Relaxed structures from a DFT study of C2H4 adsorbed on Si-terminated ZrSi2(021) (axes c < a < b)

They can include metastable forms and reference structures, such as a clean host or a free molecule. Learned potentials proposed many of the starting structures, and made any amorphous part.

A slab (C2H4Si36Zr18), relaxed in rev-vdW-DF2 with the first 30 atoms held:
60
Lattice="9.9472 0 0 -3.7619 9.2084 0 0 0 25" pbc="T T F"
Si 2.498 0.55 6
Si 4.559 3.619 6
Si 6.621 6.689 6
Si 7.399 1.712 6.352
Si -0.487 4.781 6.352
Si 1.575 7.851 6.352
Zr 9.669 0.187 7.045
Zr 1.783 3.256 7.045
Zr 3.845 6.326 7.045
Zr 4.782 1.242 7.301
Zr 6.844 4.311 7.301
Zr -1.041 7.381 7.301
Si -0.833 2.787 7.994
Si 1.229 5.856 7.994
Si 3.291 8.926 7.994
Si 2.007 0.879 8.345
Si 4.068 3.949 8.345
Si 6.13 7.018 8.345
Si 5.917 2.707 9.291
Si -1.969 5.777 9.291
Si 0.093 8.846 9.291
Si 8.756 0.8 9.642
Si 0.871 3.869 9.642
Si 2.932 6.939 9.642
Zr 3.141 2.345 10.335
Zr 5.202 5.414 10.335
Zr -2.683 8.484 10.335
Zr 6.14 0.33 10.591
Zr 8.202 3.4 10.591
Zr 0.316 6.469 10.591
Si 0.51 1.885 11.29
Si 2.553 4.941 11.254
Si 4.638 8.046 11.255
Si 5.427 3.018 11.639
Si -2.441 6.112 11.639
Si -0.424 9.193 11.679
Si 7.258 1.79 12.579
Si -0.613 4.882 12.579
Si 1.406 7.965 12.587
Si 4.307 6.015 12.843
Si 2.276 2.932 13.093
Si -3.554 9.062 13.094
Zr 6.701 4.407 13.562
Zr 4.577 1.391 13.672
Zr -1.257 7.515 13.672
Zr 1.699 5.584 13.817
Zr 3.72 8.593 13.818
Zr -0.375 2.479 13.87
Si 4.078 4.184 14.434
Si 5.916 6.92 14.433
Si 1.837 0.994 14.593
Si 7.048 1.933 14.92
Si -0.823 5.022 14.92
Si 1.186 8.111 14.922
C 3.776 5.43 15.956
C 4.646 6.734 15.952
H 2.704 5.735 16.08
H 3.949 7.607 16.066
H 3.975 4.842 16.868
H 5.259 6.787 16.867

A slab (C2H4Si36Zr18), relaxed in rev-vdW-DF2 with the first 30 atoms held:
60
Lattice="9.9472 0 0 -3.7619 9.2084 0 0 0 25" pbc="T T F"
Si 2.498 0.55 6
Si 4.559 3.619 6
Si 6.621 6.689 6
Si 7.399 1.712 6.352
Si -0.487 4.781 6.352
Si 1.575 7.851 6.352
Zr 9.669 0.187 7.045
Zr 1.783 3.256 7.045
Zr 3.845 6.326 7.045
Zr 4.782 1.242 7.301
Zr 6.844 4.311 7.301
Zr -1.041 7.381 7.301
Si -0.833 2.787 7.994
Si 1.229 5.856 7.994
Si 3.291 8.926 7.994
Si 2.007 0.879 8.345
Si 4.068 3.949 8.345
Si 6.13 7.018 8.345
Si 5.917 2.707 9.291
Si -1.969 5.777 9.291
Si 0.093 8.846 9.291
Si 8.756 0.8 9.642
Si 0.871 3.869 9.642
Si 2.932 6.939 9.642
Zr 3.141 2.345 10.335
Zr 5.202 5.414 10.335
Zr -2.683 8.484 10.335
Zr 6.14 0.33 10.591
Zr 8.202 3.4 10.591
Zr 0.316 6.469 10.591
Si 0.491 1.871 11.255
Si 2.577 4.976 11.254
Si 4.634 8.023 11.291
Si 5.443 3.042 11.64
Si -0.397 9.158 11.639
Si -2.486 6.123 11.679
Si 7.274 1.813 12.579
Si -0.656 4.894 12.588
Si 1.433 7.928 12.579
Si 2.246 2.945 12.844
Si 4.332 5.992 13.093
Si -3.547 9.07 13.093
Zr 4.639 1.337 13.563
Zr 6.63 4.443 13.674
Zr -1.246 7.529 13.671
Zr -0.361 2.514 13.819
Zr 1.659 5.523 13.816
Zr 3.747 8.618 13.869
Si 2.016 1.112 14.434
Si 3.86 3.851 14.43
Si 5.962 7.131 14.592
Si 7.064 1.95 14.921
Si -0.873 5.041 14.924
Si 1.225 8.07 14.92
C 2.591 3.665 15.95
C 1.716 2.363 15.952
H 0.643 2.674 16.069
H 1.899 4.542 16.063
H 1.906 1.777 16.866
H 3.206 3.717 16.863

A slab (C2H4Si36Zr18), relaxed in rev-vdW-DF2 with the first 30 atoms held:
60
Lattice="9.9472 0 0 -3.7619 9.2084 0 0 0 25" pbc="T T F"
Si 2.498 0.55 6
Si 4.559 3.619 6
Si 6.621 6.689 6
Si 7.399 1.712 6.352
Si -0.487 4.781 6.352
Si 1.575 7.851 6.352
Zr 9.669 0.187 7.045
Zr 1.783 3.256 7.045
Zr 3.845 6.326 7.045
Zr 4.782 1.242 7.301
Zr 6.844 4.311 7.301
Zr -1.041 7.381 7.301
Si -0.833 2.787 7.994
Si 1.229 5.856 7.994
Si 3.291 8.926 7.994
Si 2.007 0.879 8.345
Si 4.068 3.949 8.345
Si 6.13 7.018 8.345
Si 5.917 2.707 9.291
Si -1.969 5.777 9.291
Si 0.093 8.846 9.291
Si 8.756 0.8 9.642
Si 0.871 3.869 9.642
Si 2.932 6.939 9.642
Zr 3.141 2.345 10.335
Zr 5.202 5.414 10.335
Zr -2.683 8.484 10.335
Zr 6.14 0.33 10.591
Zr 8.202 3.4 10.591
Zr 0.316 6.469 10.591
Si 0.517 1.907 11.289
Si 2.578 4.953 11.292
Si 4.637 8.039 11.261
Si 5.405 3.048 11.649
Si -2.468 6.111 11.646
Si -0.423 9.198 11.661
Si 7.218 1.833 12.589
Si -0.662 4.9 12.597
Si 1.403 7.966 12.574
Si 4.308 6.012 12.929
Si 2.198 2.916 12.98
Si -3.549 9.124 13.056
Zr 4.534 1.412 13.644
Zr 6.627 4.432 13.632
Zr -1.254 7.54 13.64
Zr 1.667 5.571 13.847
Zr 3.71 8.639 13.779
Zr -0.412 2.5 13.879
Si 5.983 7.086 14.373
Si 1.834 1.052 14.571
Si 4.002 4.21 14.56
Si 6.993 1.922 14.928
Si -0.86 5.057 14.936
Si 1.213 8.102 14.905
H 6.237 4.581 15.908
C 5.182 4.984 15.975
C 5.268 6.521 16.096
H 4.284 6.96 16.34
H 4.84 4.504 16.911
H 5.967 6.816 16.897

A slab (C2H4Si36Zr18), relaxed in rev-vdW-DF2 with the first 30 atoms held:
60
Lattice="9.9472 0 0 -3.7619 9.2084 0 0 0 25" pbc="T T F"
Si 2.498 0.55 6
Si 4.559 3.619 6
Si 6.621 6.689 6
Si 7.399 1.712 6.352
Si -0.487 4.781 6.352
Si 1.575 7.851 6.352
Zr 9.669 0.187 7.045
Zr 1.783 3.256 7.045
Zr 3.845 6.326 7.045
Zr 4.782 1.242 7.301
Zr 6.844 4.311 7.301
Zr -1.041 7.381 7.301
Si -0.833 2.787 7.994
Si 1.229 5.856 7.994
Si 3.291 8.926 7.994
Si 2.007 0.879 8.345
Si 4.068 3.949 8.345
Si 6.13 7.018 8.345
Si 5.917 2.707 9.291
Si -1.969 5.777 9.291
Si 0.093 8.846 9.291
Si 8.756 0.8 9.642
Si 0.871 3.869 9.642
Si 2.932 6.939 9.642
Zr 3.141 2.345 10.335
Zr 5.202 5.414 10.335
Zr -2.683 8.484 10.335
Zr 6.14 0.33 10.591
Zr 8.202 3.4 10.591
Zr 0.316 6.469 10.591
Si 2.571 4.952 11.233
Si 0.509 1.88 11.269
Si 4.643 8.037 11.265
Si 5.414 3.036 11.666
Si -2.488 6.123 11.656
Si -0.417 9.193 11.692
Si 7.233 1.819 12.606
Si -0.674 4.891 12.586
Si 1.438 7.946 12.573
Si 4.34 6.039 12.921
Si 2.258 2.915 13.022
Si -3.546 9.078 13.005
Zr 6.624 4.466 13.645
Zr -1.269 7.504 13.645
Zr 4.569 1.387 13.707
Zr -0.384 2.484 13.847
Zr 1.665 5.548 13.774
Zr 3.753 8.602 13.838
Si 3.927 4.142 14.437
Si 5.993 7.141 14.5
Si 1.817 1.004 14.57
Si -0.86 5.011 14.927
Si 1.11 8.054 14.945
Si 7.054 1.95 14.954
C 2.585 6.79 15.784
H 3.594 7.284 15.77
C 2.906 5.224 15.864
H 2.024 4.675 16.241
H 3.671 5.138 16.649
H 2.176 7.048 16.779
